Relaxed point defects in SrSnO3 (Pnma)

Each is one defect in a periodic cell, named by the atoms that it adds and removes. Nearby atoms may have rearranged, and its site needn't be the most stable one. Unless it was free, the lattice is the bulk crystal's, which may come from another functional.

N in place of one O atom (NO119Sn40Sr40, charge -1), relaxed in r2SCAN:
200
Lattice="-5.7296 8.0872 -11.4427 -5.7296 -8.0872 -11.4427 -11.4592 8.0872 5.7213" pbc="T T T"
Sn -11.459 0.001 -22.882
Sr -11.271 2.063 -20.034
O -14.416 2.014 -19.641
O -10.204 -0.306 -18.777
O -15.968 4.328 -18.8
O -11.566 1.983 -17.522
Sr -8.745 -2.024 -17.196
Sn -11.462 -0.015 -17.163
Sn -17.186 4.041 -17.17
Sn -11.428 4.05 -17.214
Sr -20.208 6.068 -17.199
Sr -14.149 2.031 -17.133
O -17.105 6.06 -16.782
O -9.834 0.282 -15.924
O -9.858 3.741 -15.857
O -15.574 3.753 -15.92
O -21.295 8.356 -15.929
O -12.697 3.765 -15.564
O -12.702 0.265 -15.534
O -8.516 -2.025 -14.691
O -19.97 6.054 -14.697
O -14.251 6.068 -14.682
O -8.513 6.065 -14.689
Sr -11.297 2.033 -14.361
Sn -8.591 -4.048 -14.306
Sr -11.611 -2.022 -14.268
Sn -8.593 0.002 -14.306
Sn -14.311 4.041 -14.315
Sn -8.589 4.04 -14.293
Sr -17.333 6.062 -14.276
Sr -11.609 6.052 -14.275
Sn -20.047 8.071 -14.307
O -14.391 2.02 -13.922
O -8.658 2.015 -13.896
O -10.207 -3.758 -13.059
O -10.209 -0.294 -13.059
O -15.933 4.326 -13.063
O -15.939 7.796 -13.056
O -10.211 7.798 -13.059
O -10.2 4.337 -13.035
O -7.343 -3.758 -12.694
O -13.078 -0.292 -12.682
O -7.344 -0.292 -12.689
O -18.8 4.33 -12.69
O -13.072 4.328 -12.689
O -7.345 4.333 -12.677
O -18.795 7.774 -12.688
O -13.077 7.8 -12.684
O -17.261 2.019 -11.831
O -11.536 2.021 -11.836
O -17.26 10.105 -11.819
Sr -8.738 -2.027 -11.475
Sr -14.478 6.063 -11.482
Sr -8.751 6.066 -11.476
Sn -11.457 0.001 -11.448
Sr -14.167 2.02 -11.418
Sr -8.439 2.022 -11.406
Sn -17.184 4.04 -11.447
Sn -11.458 4.042 -11.441
Sn -5.727 4.041 -11.439
Sn -17.191 8.086 -11.442
Sn -11.458 8.084 -11.443
Sr -19.93 10.149 -11.446
Sr -14.173 10.107 -11.411
O -11.379 -2.022 -11.058
O -5.659 -2.021 -11.066
O -17.104 6.06 -11.055
O -5.653 6.062 -11.054
O -11.386 6.064 -11.049
O -9.844 -4.336 -10.201
O -15.565 0.294 -10.199
O -9.845 0.292 -10.199
O -15.564 3.751 -10.209
O -9.845 3.752 -10.19
O -15.569 8.37 -10.198
O -9.841 8.369 -10.201
O -15.563 11.837 -10.194
O -6.992 -4.339 -9.844
O -12.705 0.288 -9.828
O -6.986 0.302 -9.836
O -18.434 3.753 -9.831
O -12.707 3.751 -9.828
O -6.975 3.752 -9.821
O -18.432 8.369 -9.823
O -12.706 8.376 -9.827
O -6.974 8.375 -9.821
O -18.426 11.846 -9.816
O -8.532 -2.02 -8.973
O -14.241 6.064 -8.976
O -8.519 6.061 -8.973
Sn -8.599 -4.046 -8.579
Sr -11.611 -2.021 -8.552
Sn -14.322 0 -8.582
Sn -8.595 0 -8.584
Sr -17.03 2.024 -8.616
Sr -11.307 2.023 -8.608
Sr -5.569 2.012 -8.609
Sn -14.325 4.042 -8.586
Sn -8.594 4.042 -8.578
Sr -17.347 6.067 -8.551
Sn -14.322 8.084 -8.582
Sn -8.592 8.085 -8.58
Sr -17.037 10.105 -8.618
Sr -11.301 10.106 -8.617
Sn -14.323 12.129 -8.58
Sr -5.889 -2.022 -8.542
Sr -11.612 6.062 -8.544
Sr -5.883 6.065 -8.549
O -14.397 2.021 -8.193
O -8.677 2.022 -8.193
O -14.399 10.106 -8.194
N -4.501 -3.739 -7.365
O -15.954 4.334 -7.369
O -15.94 -0.291 -7.34
O -10.213 -0.286 -7.342
O -4.485 -0.261 -7.344
O -10.211 4.329 -7.332
O -4.479 4.327 -7.339
O -15.941 7.799 -7.342
O -10.214 7.795 -7.34
O -15.941 12.418 -7.337
O -13.071 -0.293 -6.97
O -7.355 -0.273 -6.964
O -13.07 4.331 -6.976
O -7.347 4.33 -6.962
O -13.074 7.797 -6.966
O -7.353 7.771 -6.965
O -13.083 12.418 -6.962
O -7.421 -3.781 -6.933
O -17.27 2.016 -6.122
O -11.534 2.02 -6.103
O -5.811 2.023 -6.105
O -17.266 10.109 -6.112
O -11.536 10.109 -6.118
Sr -3.049 -2.056 -5.783
Sr -14.482 6.05 -5.757
Sr -8.735 -2.026 -5.749
Sn -11.453 -0.005 -5.723
Sn -5.732 0 -5.715
Sr -14.158 2.014 -5.671
Sr -8.444 2.022 -5.686
Sn -17.182 4.04 -5.728
Sn -11.467 4.043 -5.712
Sn -5.727 4.04 -5.721
Sr -8.755 6.061 -5.75
Sn -17.187 8.086 -5.722
Sn -11.456 8.09 -5.719
Sr -14.166 10.106 -5.688
O -5.705 -1.995 -5.297
O -11.377 6.068 -5.338
O -5.647 6.055 -5.328
O -15.536 3.76 -4.556
O -9.84 0.289 -4.477
O -4.113 0.3 -4.472
O -4.109 3.749 -4.479
O -9.846 3.755 -4.472
O -15.572 8.383 -4.482
O -9.835 8.376 -4.479
O -15.569 11.838 -4.478
O -12.694 0.258 -4.111
O -6.985 0.313 -4.099
O -12.721 3.765 -4.101
O -6.975 3.754 -4.102
O -12.696 8.406 -4.108
O -12.703 11.841 -4.108
O -14.176 6.094 -3.294
O -8.514 6.06 -3.246
Sn -8.596 0.005 -2.859
Sn -2.863 -0.004 -2.863
Sr -11.339 2.03 -2.883
Sr -5.569 2.02 -2.891
Sn -8.592 4.039 -2.858
Sn -14.315 8.084 -2.866
Sn -8.593 8.082 -2.861
Sr -11.293 10.112 -2.895
Sn -14.32 12.125 -2.862
Sn -14.367 4.062 -2.838
Sr -11.617 6.05 -2.825
O -14.339 1.986 -2.516
O -8.678 2.023 -2.467
O -2.938 2.02 -2.47
O -14.393 10.109 -2.476
O -10.186 4.333 -1.604
O -10.209 7.8 -1.616
O -13.014 4.338 -1.255
O -1.618 -0.292 -1.241
O -7.337 4.33 -1.245
O -13.077 7.801 -1.235
O -5.807 2.019 -0.386
Sr -2.701 2.021 0.039
Sn -11.448 4.046 0.007
Sn -5.726 4.042 0
Sr -8.744 6.063 -0.033
Sn -11.458 8.082 0.003
Sr -14.166 10.097 0.028
O -11.352 6.07 0.405
O -6.977 3.755 1.616
O -12.697 8.381 1.625
O -8.513 6.064 2.473
Sr -11.618 6.064 2.899

N in place of one O atom (NO119Sn40Sr40, atomic moments summing to 0.7 μB), relaxed in r2SCAN:
200
Lattice="-5.7296 8.0872 -11.4427 -5.7296 -8.0872 -11.4427 -11.4592 8.0872 5.7213" pbc="T T T"
Sr -11.314 2.013 -20.076
O -14.401 2.019 -19.642
O -10.212 -0.296 -18.781
O -15.961 4.328 -18.789
O -11.532 2.02 -17.555
Sr -8.747 -2.022 -17.197
Sn -11.457 0 -17.164
Sn -17.194 4.043 -17.164
Sr -20.208 6.064 -17.196
Sr -14.177 2.022 -17.133
Sn -11.486 4.046 -17.136
O -17.119 6.067 -16.775
O -9.838 0.287 -15.92
O -9.864 3.737 -15.876
O -15.578 3.757 -15.917
O -21.302 8.372 -15.921
O -12.705 0.293 -15.549
O -12.714 3.747 -15.531
O -8.516 -2.024 -14.69
O -19.976 6.063 -14.689
O -14.245 6.063 -14.688
O -8.517 6.063 -14.681
Sn -8.592 -4.045 -14.303
Sr -11.607 -2.022 -14.271
Sn -14.32 0.002 -14.305
Sn -8.591 -0.002 -14.302
Sr -11.298 2.018 -14.327
Sn -14.331 4.043 -14.297
Sn -8.595 4.038 -14.293
Sr -17.346 6.067 -14.268
Sr -11.609 6.064 -14.261
Sn -20.056 8.085 -14.302
O -14.405 2.022 -13.913
O -8.66 2.016 -13.904
O -10.207 -3.757 -13.058
O -10.209 -0.289 -13.058
O -15.946 4.334 -13.059
O -15.939 7.8 -13.06
O -10.211 7.801 -13.059
O -10.207 4.334 -13.043
O -7.344 -3.76 -12.687
O -13.072 -0.287 -12.688
O -7.344 -0.292 -12.686
O -18.807 4.329 -12.686
O -13.078 4.331 -12.683
O -7.345 4.329 -12.683
O -18.805 7.8 -12.686
O -13.074 7.799 -12.687
O -17.265 2.02 -11.829
O -11.534 2.021 -11.823
O -17.258 10.107 -11.826
Sr -8.744 -2.027 -11.477
Sr -14.479 6.067 -11.475
Sr -8.748 6.066 -11.475
Sn -11.457 -0.002 -11.442
Sr -14.167 2.021 -11.408
Sr -8.438 2.019 -11.404
Sn -17.189 4.043 -11.443
Sn -11.46 4.044 -11.438
Sn -17.188 8.087 -11.443
Sn -11.459 8.087 -11.441
Sn -5.73 8.083 -11.445
Sr -19.895 10.117 -11.4
Sr -14.166 10.109 -11.411
O -11.379 -2.023 -11.055
O -5.656 -2.023 -11.059
O -17.113 6.065 -11.058
O -11.383 6.067 -11.053
O -5.65 6.062 -11.057
O -9.84 -4.333 -10.198
O -15.569 0.289 -10.199
O -9.842 0.287 -10.197
O -15.569 3.756 -10.205
O -9.842 3.754 -10.195
O -15.57 8.375 -10.199
O -9.843 8.373 -10.198
O -15.569 11.84 -10.198
O -6.972 -4.319 -9.821
O -12.706 0.285 -9.826
O -6.977 0.278 -9.824
O -18.435 3.754 -9.827
O -12.706 3.756 -9.825
O -6.975 3.753 -9.825
O -18.434 8.374 -9.825
O -12.707 8.377 -9.827
O -6.984 8.366 -9.833
O -18.443 11.849 -9.834
O -8.521 -2.021 -8.969
O -14.244 6.067 -8.97
O -8.516 6.063 -8.968
Sn -8.6 -4.045 -8.575
Sr -11.617 -2.022 -8.55
Sr -5.925 -2.017 -8.571
Sn -14.324 -0.002 -8.584
Sn -8.599 0.001 -8.579
Sr -17.035 2.021 -8.617
Sr -11.306 2.022 -8.619
Sr -5.575 2.019 -8.618
Sn -14.325 4.044 -8.586
Sn -8.592 4.042 -8.582
Sr -17.345 6.067 -8.553
Sn -14.323 8.088 -8.583
Sn -8.596 8.084 -8.582
Sr -17.035 10.111 -8.617
Sr -11.307 10.108 -8.615
Sn -14.323 12.13 -8.581
Sr -11.614 6.066 -8.549
Sr -5.884 6.062 -8.55
O -14.402 2.021 -8.202
O -8.67 2.021 -8.194
O -14.401 10.108 -8.195
O -15.951 4.334 -7.359
N -4.477 -3.841 -7.339
O -15.941 -0.288 -7.339
O -10.215 -0.288 -7.336
O -4.482 -0.319 -7.342
O -10.208 4.334 -7.342
O -4.482 4.33 -7.34
O -15.94 7.798 -7.34
O -10.211 7.799 -7.337
O -15.942 12.417 -7.339
O -13.078 -0.287 -6.965
O -7.345 -0.293 -6.969
O -13.072 4.329 -6.971
O -7.344 4.328 -6.965
O -13.074 7.8 -6.967
O -7.345 7.799 -6.967
O -13.083 12.417 -6.962
O -7.397 -3.753 -6.931
O -17.272 2.017 -6.107
O -11.53 2.021 -6.115
O -5.799 2.016 -6.113
O -17.266 10.107 -6.108
O -11.536 10.107 -6.108
Sr -8.766 -2.012 -5.751
Sr -14.482 6.062 -5.768
Sr -8.745 6.067 -5.755
Sr -2.985 -2.039 -5.734
Sn -11.462 0.002 -5.719
Sn -5.724 -0.005 -5.723
Sr -14.163 2.01 -5.702
Sr -8.435 2.019 -5.687
Sn -17.181 4.04 -5.727
Sn -11.45 4.042 -5.73
Sn -5.725 4.041 -5.723
Sn -17.186 8.086 -5.723
Sn -11.46 8.085 -5.719
Sr -14.17 10.106 -5.688
Sn -17.187 12.128 -5.721
O -5.647 -2.018 -5.328
O -11.38 6.062 -5.336
O -5.651 6.064 -5.335
O -9.843 0.287 -4.476
O -4.108 0.287 -4.479
O -15.531 3.759 -4.538
O -9.833 3.757 -4.482
O -4.11 3.754 -4.478
O -15.573 8.376 -4.477
O -9.843 8.373 -4.476
O -15.572 11.84 -4.477
O -12.708 0.294 -4.101
O -6.976 0.286 -4.107
O -12.685 3.742 -4.113
O -6.969 3.752 -4.107
O -12.706 8.377 -4.104
O -12.709 11.839 -4.103
O -14.239 6.069 -3.263
O -8.509 6.067 -3.25
Sn -8.591 -0.002 -2.862
Sn -2.864 -0.001 -2.861
Sr -11.292 2.021 -2.888
Sr -5.573 2.019 -2.894
Sn -14.292 4.044 -2.894
Sn -8.584 4.044 -2.864
Sn -14.324 8.082 -2.86
Sr -11.306 10.107 -2.893
Sn -14.324 12.127 -2.86
Sr -11.597 6.066 -2.825
O -14.409 2.022 -2.467
O -8.663 2.02 -2.477
O -2.941 2.02 -2.474
O -14.407 10.103 -2.469
O -10.187 4.332 -1.613
O -10.205 7.799 -1.615
O -13.026 4.337 -1.27
O -1.616 -0.29 -1.245
O -7.337 4.332 -1.247
O -13.073 7.796 -1.242
O -5.804 2.021 -0.387
Sr -2.711 2.022 0.033
Sn -11.447 4.044 -0.003
Sn -5.726 4.043 0.001
Sr -8.741 6.065 -0.034
Sn -11.455 8.086 0
Sr -14.165 10.108 0.036
O -11.375 6.067 0.392
O -6.977 3.756 1.616
O -12.705 8.371 1.616
O -8.518 6.064 2.474
Sr -11.614 6.062 2.895
